Relaxed structures: amorphous Ge30Sb22Te34.6S13.4

A learned potential made each cell by melting and quenching, and set its density. DFT then relaxed only the atoms.

A cell of the glass (Ge24S11Sb18Te28), relaxed in r2SCAN-D3:
81
Lattice="13.5291 0 0 0 13.5291 0 0 0 13.5291" pbc="T T T"
Sb 5.988 10.545 0.173
Te 9.067 7.249 0.281
S 2.728 0.11 0.711
Te 0.314 10.94 0.701
Sb 3.51 9.138 0.899
Te 0.082 2.283 1.024
Te 5.233 6.847 0.959
Ge 3.273 5.148 1.222
Sb 11.773 9.141 1.276
Sb 6.825 13.432 1.431
Te 9.568 11.048 1.501
Te 7.626 4.492 1.658
Ge 6.302 2.424 2.433
S 10.051 1.732 2.595
Te 1.578 6.61 2.552
Ge 3.951 3.301 2.79
Ge 11.995 2.805 2.934
Te 11.542 5.403 3.008
Sb 2.935 0.777 3.108
S 7.101 8.443 3.188
Te 11.904 12.432 3.594
Ge 8.543 10.02 3.684
Te 3.665 10.557 3.662
Ge 5.238 12.712 3.765
Sb 12.732 9.731 3.928
Sb 8.848 5.417 4.322
Ge 3.579 7.026 4.333
Ge 9.049 2.699 4.401
S 6.99 1.877 4.588
S 7.597 11.718 4.834
Te 4.243 4.532 5.036
Ge 5.586 8.603 4.967
Sb 0.827 13.328 5.033
Ge 12.85 2.079 5.145
Te 10.36 9.06 5.35
Ge 12.394 6.14 5.558
Ge 10.488 12.231 6.016
Te 0.532 4.057 6.159
Te 10.482 1.59 6.409
Ge 5.083 13.193 6.414
Te 6.663 6.328 6.482
S 10.398 5.336 6.578
Ge 6.947 10.247 6.604
Te 2.461 7.243 6.792
Te 2.892 0.993 6.907
S 12.567 12.08 7.275
Te 1.964 9.855 7.52
S 5.022 11.199 7.458
Sb 12.708 9.642 7.831
Sb 9.013 7.133 8.065
Te 6.695 0.995 8.487
Ge 11.856 3.718 8.68
Te 3.715 4.209 8.725
Sb 7.803 4.622 8.932
Sb 8.565 10.884 8.894
Te 13.092 6.27 9.375
Sb 4.142 1.639 9.711
Te 7.145 8.686 9.948
Sb 12.146 13.051 10.012
S 9.868 3.412 10.053
Ge 10.852 7.303 10.287
Ge 7.217 12.671 10.398
Te 13.412 2.311 10.466
Sb 11.659 9.971 10.55
Ge 4.582 6.011 10.56
Te 1.317 12.432 10.646
S 6.776 5.394 11.032
Te 2.509 8.497 11.443
Sb 4.836 11.787 11.371
Ge 0.94 6.342 11.682
Ge 0.521 10.195 11.723
Te 5.466 2.475 12.23
Te 2.757 4.425 12.176
Sb 8.242 0.849 12.272
Ge 9.662 3.711 12.405
Ge 10.903 5.993 12.388
Sb 8.457 9.622 12.435
Ge 11.823 2.334 12.622
Te 10.973 13.3 12.704
Ge 4.769 0.168 13.294
S 13.008 6.334 13.363

A cell of the glass (Ge24S11Sb18Te28), relaxed in r2SCAN-D3:
81
Lattice="13.5291 0 0 0 13.5291 0 0 0 13.5291" pbc="T T T"
Ge 1.481 1.093 0.142
Te 7.483 6.859 0.123
Ge 1.895 3.582 0.232
Te 5.917 3.105 0.399
Ge 11.727 5.064 0.672
Te 3.563 13.221 1.126
Te 12.458 11.213 1.444
Ge 1.321 10.157 1.525
S 11.555 1.417 1.64
Ge 8.746 8.891 1.647
Te 6.217 10.355 1.561
Ge 13.381 0.118 1.766
Te 11.459 7.443 1.753
S 3.736 7.669 1.871
Te 8.196 0.158 1.99
Ge 1.414 7.598 1.978
S 2.202 4.207 2.347
Ge 4.252 5.514 2.654
Sb 12.273 3.478 2.809
S 9.955 4.068 3.453
Te 7.631 7.045 3.809
Ge 1.818 11.122 3.758
Sb 7.297 11.792 3.798
Ge 10.172 6.298 3.893
Te 1.027 0.108 4.122
Te 9.804 10.573 4.231
Sb 4.561 1.178 4.275
Te 6.547 3.139 4.382
S 3.984 10.988 4.37
Te 3.948 6.66 5.171
Te 0.326 9.666 5.331
Te 13.35 5.267 5.559
Te 2.779 2.771 5.77
Sb 8.453 8.764 5.883
Sb 11.755 1.706 5.951
Sb 11.208 7.276 6.327
Te 9.171 0.565 6.369
Ge 3.773 10.798 6.619
Ge 5.109 0.145 6.699
Sb 4.867 4.461 6.699
Ge 7.608 2.764 6.854
Ge 1.687 6.562 6.964
Te 9.458 5.11 7.059
Te 6.371 11.325 7.263
Ge 1.953 9.127 7.372
S 3.113 12.855 7.366
Sb 13.189 13.134 7.355
S 5.875 1.754 8.029
Sb 12.219 3.484 8.173
Te 6.488 7.3 8.521
Sb 0.978 1.689 8.813
Te 2.838 4.94 8.864
Te 10.419 10.146 8.894
Te 13.163 6.969 8.988
Ge 9.025 0.439 9.098
Ge 11.144 12.656 9.096
Ge 8.281 5.595 9.407
S 10.301 2.39 9.544
Te 1.241 10.708 9.473
Sb 3.963 7.472 9.737
S 7.074 3.912 10.298
Sb 6.56 11.994 10.358
Sb 12.592 9.235 10.484
Te 4.42 0.267 10.786
Te 10.378 6.156 10.839
Sb 1.122 13.398 11.272
Ge 8.264 8.738 11.634
Ge 11.111 2.058 11.745
Te 11.809 12.903 11.658
Te 5.572 9.786 11.757
Sb 3.939 3.84 12.004
Sb 0.032 4.841 12.214
S 8.916 1.35 12.328
Ge 8.008 3.371 12.29
Sb 4.191 6.717 12.562
Te 1.336 7.343 12.671
Sb 2.572 11.216 12.88
Ge 9.454 5.209 13.08
S 9.428 10.179 13.065
Ge 5.745 0.391 13.177
Ge 7.711 11.922 13.43

A cell of the glass (Ge25S11Sb18Te28), relaxed in r2SCAN-D3:
82
Lattice="13.5751 0 0 0 13.5751 0 0 0 13.5751" pbc="T T T"
Te 12.302 6.152 0.089
Ge 11.14 13.552 0.1
Te 2.734 8.221 0.177
S 4.984 12.717 0.237
S 12.326 9.633 0.369
Te 8.624 11.637 0.681
Sb 2.748 5.285 0.774
Ge 11.023 3.851 1.052
Ge 10.84 8.133 1.208
Ge 12.36 11.655 1.457
Te 1.457 11.787 1.505
Sb 7.098 0.372 1.599
Te 3.277 2.207 1.722
Ge 4.431 9.586 1.878
Te 8.79 5.299 2.216
Te 6.703 8.296 2.757
Te 9.732 1.153 2.861
S 13.112 1.208 3.085
Ge 1.473 2.163 3.544
Sb 3.595 5.636 3.521
S 11.468 11.302 3.512
Ge 8.702 3.334 3.933
Sb 10.3 7.492 3.907
Sb 2.936 8.45 3.926
Te 13.326 7.969 4.065
Te 5.548 12.223 4.172
Te 6.215 2.573 4.314
Sb 2.107 11.525 4.325
Te 1.11 4.635 4.357
Ge 6.583 9.879 4.839
Ge 13.17 10.496 4.797
Ge 12.835 0.449 5.334
S 11.277 5.607 5.27
Ge 6.944 0.337 5.635
Te 2.199 0.694 5.592
Sb 9.624 13.33 5.656
Sb 9.094 10.408 5.902
Ge 9.504 4.495 5.977
S 12.303 2.609 6.053
Te 7.565 6.265 6.168
Sb 4.651 8.589 6.271
Ge 6.247 3.615 7.196
Te 3.448 10.947 7.246
Sb 12.328 10.599 7.342
S 4.131 4.558 7.443
Sb 1.048 7.07 7.482
Te 5.571 0.701 7.831
Sb 0.406 2.966 7.766
Sb 11.811 7.733 7.893
Ge 9.922 3.378 8.168
Te 7.616 10.201 8.244
Sb 9.958 0.728 8.444
Sb 1.255 9.755 8.587
Te 13.574 0.3 8.83
Ge 8.145 6.941 8.822
Te 12.069 4.385 9.317
Ge 2.636 0.322 9.538
Ge 4.259 5.325 9.539
Te 7.928 4.255 9.679
Te 5.6 7.536 9.831
Sb 7.63 0.802 10.014
Te 1.828 6.277 10.203
Ge 8.14 11.71 10.346
Te 12.11 8.67 10.55
Ge 11.767 1.128 10.732
Ge 3.218 8.677 11.024
Te 2.22 2.602 11.064
S 6.075 10.919 11.081
Sb 4.93 3.307 11.164
Te 2.383 11.782 11.241
Sb 10.443 6.498 11.435
Ge 4.864 12.937 11.467
S 11.654 12.429 11.662
Ge 9.973 10.685 11.856
Ge 9.322 1.523 12.369
S 10.139 3.667 12.487
Te 8.688 7.876 13.148
Te 13.139 1.751 13.271
Ge 2.034 0.554 13.417
Te 5.333 4.97 13.385
S 7.433 2.104 13.531
Ge 6.109 10.666 13.548

A cell of the glass (Ge24S11Sb18Te28), relaxed in r2SCAN-D3:
81
Lattice="13.5291 0 0 0 13.5291 0 0 0 13.5291" pbc="T T T"
Te 3.518 3.932 0.344
Ge 5.88 0.111 0.449
Ge 13.001 8.311 0.39
Te 10.464 9.05 0.579
Sb 12.639 3.754 0.666
Sb 6.834 11.158 1.067
Sb 1.084 0.352 1.33
Ge 11.517 11.555 1.394
Ge 8.693 2.717 1.641
S 4.122 8.281 1.679
Te 11.862 1.256 1.816
Te 10.819 5.472 2.01
Te 7.307 6.231 2.023
Te 9.053 12.377 2.257
Te 6.28 1.747 2.458
Ge 12.789 7.162 2.594
Sb 2.583 2.393 2.795
Sb 4.684 6.176 2.847
Ge 0.463 3.99 2.949
Sb 1.865 9.779 2.957
S 1.191 6.131 3.101
Te 3.58 11.98 3.218
S 9.656 8.462 3.844
Te 12.779 10.889 3.992
Ge 11.795 8.47 4.448
S 6.359 9.487 4.628
Sb 12.04 0.915 5.03
Te 8.811 1.843 5.101
Ge 12.752 3.513 5.086
Te 1.472 0.897 5.428
Ge 5.065 7.613 5.38
Te 2.751 8.995 5.621
Ge 4.71 11.032 5.567
Te 10.594 5.016 5.675
Sb 4.691 1.338 5.975
Sb 8.462 8.997 6.134
S 9.692 11.119 6.133
Sb 7.16 13.3 6.077
Sb 5.673 4.001 6.239
Te 3.018 4.995 6.336
Ge 1.09 3.222 6.676
Ge 11.286 7.467 6.73
Ge 9.446 1.742 7.653
Te 11.671 0.428 7.923
Te 13.056 10.608 7.913
Te 13.487 6.704 8.097
Ge 10.405 4.01 8.227
Ge 5.109 7.87 8.197
S 7.826 0.342 8.417
Ge 10.399 11.501 8.355
Te 6.795 9.783 8.598
Te 3.978 1.471 8.724
S 0.563 2.893 8.809
Sb 3.778 11.723 8.76
Sb 6.116 3.462 9.074
Te 8.533 5.527 9.164
Sb 2.865 8.979 9.253
Sb 1.071 12.468 9.459
Ge 12.586 4.471 9.552
Ge 4.993 5.839 9.776
Te 10.178 8.602 9.909
Ge 12.851 8.66 9.945
S 2.818 5.353 10.221
Te 3.789 10.617 11.394
Ge 0.208 10.684 11.354
S 10.43 2.917 11.675
Te 6.751 1.27 11.772
Te 7.39 10.835 11.82
Te 11.602 12.305 11.751
Ge 3.463 1.82 11.94
Te 6.022 6.941 11.909
Ge 9.925 10.318 11.856
Sb 9.44 5.138 11.98
Te 13.275 6.429 12.102
Te 0.797 1.351 12.244
Ge 2.46 5.992 12.383
Ge 3.821 8.094 12.899
Sb 9.313 1.089 13.028
Sb 7.103 4.144 13.444
S 3.708 13.514 13.38
S 0.85 10.068 13.526

A cell of the glass (Ge25S11Sb18Te29), relaxed in r2SCAN-D3:
83
Lattice="13.6399 0 0 0 13.6399 0 0 0 13.6399" pbc="T T T"
S 1.27 0.874 0.281
Sb 11.748 3.032 0.267
Sb 0.018 10.704 0.345
Te 4.353 11.891 0.294
S 11.716 7.127 0.54
Sb 5.145 3.432 0.567
Te 2.42 8.144 0.981
Sb 7.934 2.692 1.102
Ge 1.449 5.705 1.391
Sb 9.775 12.951 1.57
Ge 8.476 6.71 1.891
Sb 12.48 5.26 1.956
Ge 8.702 10.422 1.988
Sb 11.77 9.043 2.146
Te 5.792 6.576 2.402
Sb 2.064 1.203 2.66
Te 5.614 0.497 2.91
Te 6.173 10.447 3.124
Te 1.801 11.903 3.173
Te 2.707 4.6 3.411
S 13.5 7.942 3.489
Te 13.15 1.55 3.769
Te 8.716 4.462 4.065
Te 9.306 8.276 4.106
Ge 5.995 4.769 4.261
S 11.684 11.365 4.251
Ge 1.025 9.54 4.697
Ge 13.46 12.713 4.707
Ge 5.726 2.335 4.773
Ge 6.697 8.499 5.021
Sb 6.551 12.518 5.047
Te 9.591 0.722 5.081
Ge 1.467 5.955 5.488
Te 3.082 8.13 5.519
Ge 9.109 6.333 6.045
Te 3.425 2.15 6.13
S 11.451 6.145 6.073
Ge 7.871 2.443 6.196
Sb 10.764 10.611 6.544
Te 4.139 12.047 6.513
Sb 11.719 3.171 6.704
Te 5.758 5.529 6.809
Ge 13.295 9.602 6.839
Ge 3.201 4.76 6.998
S 7.304 9.913 6.962
Ge 0.857 13.257 7.014
Ge 10.1 13.133 7.359
S 6.737 1.221 7.999
Ge 12.284 6.287 8.144
S 0.857 11.105 8.11
Ge 4.443 0.557 8.21
S 13.381 4.32 8.179
Te 12.27 0.753 8.28
Te 9.372 3.662 8.276
S 0.159 7.886 8.306
Sb 5.161 9.56 8.255
Sb 8.938 8.256 8.501
Ge 7.95 13.021 8.922
Te 2.802 4.354 9.67
Te 10.075 10.569 9.774
Te 6.637 7.467 9.859
Ge 13.167 11.723 10.045
Sb 5.88 4.096 10.294
Te 10.711 6.509 10.267
Te 5.486 11.373 10.35
Te 1.86 13.152 10.578
Ge 8.559 3.296 10.849
Te 9.228 0.715 11.022
Te 12.83 3.298 11.291
Ge 0.878 5.548 11.42
Te 0.095 9.357 11.446
Ge 11.019 8.908 11.727
Te 5.076 1.83 11.823
Ge 1.839 2.169 11.79
Sb 3.727 7.597 12.176
Ge 5.374 9.799 12.513
Sb 5.972 5.755 12.764
Sb 9.434 4.523 13.125
Te 11.467 12.287 13.091
Ge 1.941 12.469 13.107
S 2.164 4.56 13.191
Sb 7.662 0.135 13.367
Te 7.883 9.014 13.561

A cell of the glass (Ge25S11Sb18Te28), relaxed in r2SCAN-D3:
82
Lattice="13.5751 0 0 0 13.5751 0 0 0 13.5751" pbc="T T T"
Ge 12.199 0.58 0.284
Sb 12.098 10.213 0.654
Te 4.664 8.096 0.824
S 10.116 0.132 1.009
Sb 8.519 3.266 0.963
Ge 11.157 4.012 1.23
Te 12.262 7.451 1.398
Sb 1.979 3.444 1.53
Ge 8.251 5.889 1.543
Ge 1.951 7.709 1.735
Sb 1.13 10.907 1.803
Te 6.829 11.518 1.779
Te 4.784 3.726 2.113
Ge 5.831 6.195 2.148
Te 0.33 0.141 2.172
Ge 4.468 10.264 2.545
Te 3.705 0.209 2.927
Sb 10.534 10.511 3.037
Ge 7.759 1.62 3.103
S 11.496 2.662 3.211
Ge 10.132 0.653 3.306
Ge 9.469 6.411 3.697
Ge 6.2 13.283 3.743
Ge 7.81 9.916 3.786
Ge 1.44 4.72 3.868
S 2.318 6.797 3.865
Sb 11.611 8.065 4.089
Ge 10.663 4.317 4.572
S 5.27 9.244 4.557
Te 1.089 10.654 4.68
Sb 11.984 12.38 4.655
Sb 5.625 6.804 4.765
Ge 2.351 13.083 5.138
Te 7.114 3.127 5.227
S 8.045 6.948 5.372
Te 2.866 3.214 5.554
Te 12.945 5.031 5.586
Te 7.911 11.819 5.706
Sb 0.619 1.54 5.853
Ge 9.466 3.217 6.425
Ge 10.33 11.183 6.484
Te 4.325 12.663 6.838
S 10.021 1.088 6.937
S 10.774 8.991 6.881
Sb 1.919 5.755 7.373
Sb 4.105 8.984 7.84
Te 1.28 8.571 7.87
Te 0.095 11.837 8.153
Te 4.615 6.135 8.385
S 7.193 9.459 8.378
Sb 7.529 0.555 8.584
Ge 11.085 12.098 8.645
Sb 0.541 1.064 8.728
Sb 6.765 3.395 8.655
Sb 9.283 8.236 8.728
S 4.018 2.604 8.758
Te 9.585 4.376 8.769
Ge 3.318 0.373 8.966
Ge 11.112 1.053 9.071
Te 0.614 4.38 9.447
Sb 12.564 8.346 10.261
Te 5.52 13.087 10.402
Ge 3.016 3.797 10.516
Te 4.141 9.54 10.558
Te 10.372 10.325 10.589
Ge 6.858 9.9 10.668
Te 9.076 0.718 10.958
Ge 3.681 6.206 11.065
Ge 1.764 11.64 11.08
S 6.529 3.424 11.189
Te 7.42 7.2 11.329
Ge 8.818 3.403 11.689
Te 11.221 6.262 11.718
Te 12.763 12.923 11.669
Te 2.337 1.724 12.032
Te 0.895 9.232 12.094
Ge 5.724 5.423 12.4
Sb 4.799 0.744 12.886
Te 3.362 11.929 13.322
S 12.401 2.748 13.351
Sb 9.418 7.673 13.396
Te 1.596 5.662 13.547
